Relaxed structures from a DFT study of atomic H adsorbed on Mo(110) precovered with 11.4 O per nm²

They can include metastable forms and reference structures, such as a clean host or a free molecule. Learned potentials proposed many of the starting structures, and made any amorphous part.

A slab (HMo100O20), relaxed in rev-vdW-DF2 with the first 50 atoms held:
121
Lattice="13.6343 0 0 -4.5448 12.8545 0 0 0 20" pbc="T T F"
Mo 0 0 6
Mo 2.727 0 6
Mo 5.454 0 6
Mo 8.181 0 6
Mo 10.907 0 6
Mo -0.909 2.571 6
Mo 1.818 2.571 6
Mo 4.545 2.571 6
Mo 7.272 2.571 6
Mo 9.998 2.571 6
Mo -1.818 5.142 6
Mo 0.909 5.142 6
Mo 3.636 5.142 6
Mo 6.363 5.142 6
Mo 9.089 5.142 6
Mo -2.727 7.713 6
Mo 0 7.713 6
Mo 2.727 7.713 6
Mo 5.454 7.713 6
Mo 8.181 7.713 6
Mo -3.636 10.284 6
Mo -0.909 10.284 6
Mo 1.818 10.284 6
Mo 4.545 10.284 6
Mo 7.272 10.284 6
Mo 0.909 1.286 8.226
Mo 3.636 1.286 8.226
Mo 6.363 1.286 8.226
Mo 9.089 1.286 8.226
Mo 11.816 1.286 8.226
Mo 0 3.856 8.226
Mo 2.727 3.856 8.226
Mo 5.454 3.856 8.226
Mo 8.181 3.856 8.226
Mo 10.907 3.856 8.226
Mo -0.909 6.427 8.226
Mo 1.818 6.427 8.226
Mo 4.545 6.427 8.226
Mo 7.272 6.427 8.226
Mo 9.999 6.427 8.226
Mo -1.818 8.998 8.226
Mo 0.909 8.998 8.226
Mo 3.636 8.998 8.226
Mo 6.363 8.998 8.226
Mo 9.089 8.998 8.226
Mo -2.727 11.569 8.226
Mo 0 11.569 8.226
Mo 2.727 11.569 8.226
Mo 5.454 11.569 8.226
Mo 8.181 11.569 8.226
Mo 7.264 2.619 10.441
Mo 3.673 5.111 10.442
Mo 6.355 5.181 10.441
Mo 2.785 7.67 10.436
Mo 5.45 7.755 10.428
Mo 4.546 10.324 10.442
Mo 0.931 12.852 10.436
Mo 8.168 0.031 10.466
Mo 10.903 0.021 10.464
Mo -0.887 2.534 10.471
Mo 1.861 2.483 10.468
Mo 4.579 2.559 10.456
Mo 9.989 2.581 10.488
Mo -1.795 5.105 10.472
Mo 0.954 5.06 10.467
Mo 9.097 5.148 10.466
Mo 0.067 7.635 10.474
Mo -2.701 7.675 10.461
Mo 8.18 7.713 10.48
Mo -0.868 10.202 10.454
Mo 10.01 10.241 10.461
Mo 1.867 10.266 10.489
Mo 7.274 10.296 10.47
Mo -1.789 12.771 10.454
Mo 9.101 12.817 10.467
Mo 6.348 1.502 12.646
Mo 1.109 8.676 12.636
Mo 6.42 9.131 12.645
Mo 3.727 0.86 12.681
Mo 1.025 1.1 12.729
Mo 11.901 1.256 12.723
Mo 9.088 1.461 12.678
Mo 2.885 3.445 12.68
Mo 0.131 3.667 12.731
Mo 11.009 3.842 12.72
Mo 8.142 4.014 12.738
Mo 5.503 4.102 12.672
Mo 1.974 5.995 12.672
Mo -0.758 6.261 12.729
Mo 10.103 6.391 12.715
Mo 7.29 6.588 12.666
Mo 4.556 6.668 12.665
Mo -1.703 8.795 12.71
Mo 9.2 8.975 12.723
Mo 3.755 9.224 12.706
Mo 0.047 11.165 12.687
Mo -2.641 11.367 12.714
Mo 8.262 11.547 12.725
Mo 5.481 11.731 12.694
Mo 2.66 11.775 12.668
O 4.641 2.44 13.638
O 2.778 7.701 13.636
O 3.723 5.087 13.671
O 1.057 12.686 13.652
O 3.97 10.85 13.844
O 2.342 0.124 13.92
O 13.197 0.31 13.919
O 10.374 0.505 13.882
O 1.462 2.705 13.923
O 12.3 2.882 13.914
O 9.489 3.047 13.878
O 0.565 5.289 13.918
O 11.415 5.464 13.91
O 8.613 5.668 13.876
O -0.292 7.906 13.864
O 10.49 8.018 13.92
O 7.683 8.167 13.864
O -1.292 10.411 13.919
O 9.556 10.589 13.931
O 6.766 10.71 13.865
H 6.775 3.923 14.047

A slab (Mo100O20), relaxed in rev-vdW-DF2 with the first 50 atoms held:
120
Lattice="13.6343 0 0 -4.5448 12.8545 0 0 0 20" pbc="T T F"
Mo 0 0 6
Mo 2.727 0 6
Mo 5.454 0 6
Mo 8.181 0 6
Mo 10.907 0 6
Mo -0.909 2.571 6
Mo 1.818 2.571 6
Mo 4.545 2.571 6
Mo 7.272 2.571 6
Mo 9.998 2.571 6
Mo -1.818 5.142 6
Mo 0.909 5.142 6
Mo 3.636 5.142 6
Mo 6.363 5.142 6
Mo 9.089 5.142 6
Mo -2.727 7.713 6
Mo 0 7.713 6
Mo 2.727 7.713 6
Mo 5.454 7.713 6
Mo 8.181 7.713 6
Mo -3.636 10.284 6
Mo -0.909 10.284 6
Mo 1.818 10.284 6
Mo 4.545 10.284 6
Mo 7.272 10.284 6
Mo 0.909 1.286 8.226
Mo 3.636 1.286 8.226
Mo 6.363 1.286 8.226
Mo 9.089 1.286 8.226
Mo 11.816 1.286 8.226
Mo 0 3.856 8.226
Mo 2.727 3.856 8.226
Mo 5.454 3.856 8.226
Mo 8.181 3.856 8.226
Mo 10.907 3.856 8.226
Mo -0.909 6.427 8.226
Mo 1.818 6.427 8.226
Mo 4.545 6.427 8.226
Mo 7.272 6.427 8.226
Mo 9.999 6.427 8.226
Mo -1.818 8.998 8.226
Mo 0.909 8.998 8.226
Mo 3.636 8.998 8.226
Mo 6.363 8.998 8.226
Mo 9.089 8.998 8.226
Mo -2.727 11.569 8.226
Mo 0 11.569 8.226
Mo 2.727 11.569 8.226
Mo 5.454 11.569 8.226
Mo 8.181 11.569 8.226
Mo 10.904 0.046 10.429
Mo 9.999 2.614 10.442
Mo 6.386 5.131 10.437
Mo 8.173 7.755 10.43
Mo 4.59 10.258 10.448
Mo 7.264 10.331 10.43
Mo 3.693 12.814 10.434
Mo 13.631 0.002 10.483
Mo 1.829 2.529 10.464
Mo 4.58 2.485 10.453
Mo -0.905 2.585 10.471
Mo 7.32 2.55 10.483
Mo 0.921 5.106 10.466
Mo 3.666 5.061 10.455
Mo -1.819 5.16 10.462
Mo 9.073 5.171 10.473
Mo 2.769 7.629 10.47
Mo 0.02 7.677 10.47
Mo 5.494 7.696 10.455
Mo 10.899 7.714 10.483
Mo -0.888 10.244 10.473
Mo 1.861 10.205 10.463
Mo 9.995 10.285 10.479
Mo -1.799 12.812 10.466
Mo 0.973 12.775 10.476
Mo 6.561 0.962 12.637
Mo 11.874 1.423 12.648
Mo 3.751 1.086 12.714
Mo 1.016 1.263 12.729
Mo 9.204 1.522 12.698
Mo 5.503 3.447 12.673
Mo 2.814 3.66 12.719
Mo 0.082 3.837 12.727
Mo 10.941 4.022 12.689
Mo 8.095 4.084 12.695
Mo 4.65 6.002 12.682
Mo 1.932 6.235 12.724
Mo -0.826 6.401 12.723
Mo 9.99 6.603 12.673
Mo 7.263 6.676 12.66
Mo 3.772 8.573 12.694
Mo 1.035 8.813 12.727
Mo -1.715 8.986 12.722
Mo 6.376 9.25 12.656
Mo 9.073 9.17 12.668
Mo 2.882 11.138 12.662
Mo 0.144 11.403 12.733
Mo -2.615 11.552 12.719
Mo 8.183 11.723 12.667
Mo 5.465 11.833 12.665
O 6.49 4.998 13.647
O 5.593 7.615 13.646
O 4.667 10.211 13.646
O 3.691 12.84 13.632
O 9.417 3.154 13.838
O 5.161 0.193 13.867
O 2.308 0.312 13.933
O 13.135 0.449 13.866
O 4.162 2.704 13.92
O 1.377 2.879 13.933
O 12.22 3.001 13.868
O 3.255 5.272 13.921
O 0.468 5.455 13.922
O 11.276 5.654 13.882
O 2.369 7.849 13.922
O -0.427 8.031 13.915
O 10.38 8.204 13.852
O 1.474 10.434 13.913
O -1.314 10.61 13.917
O 9.489 10.758 13.854
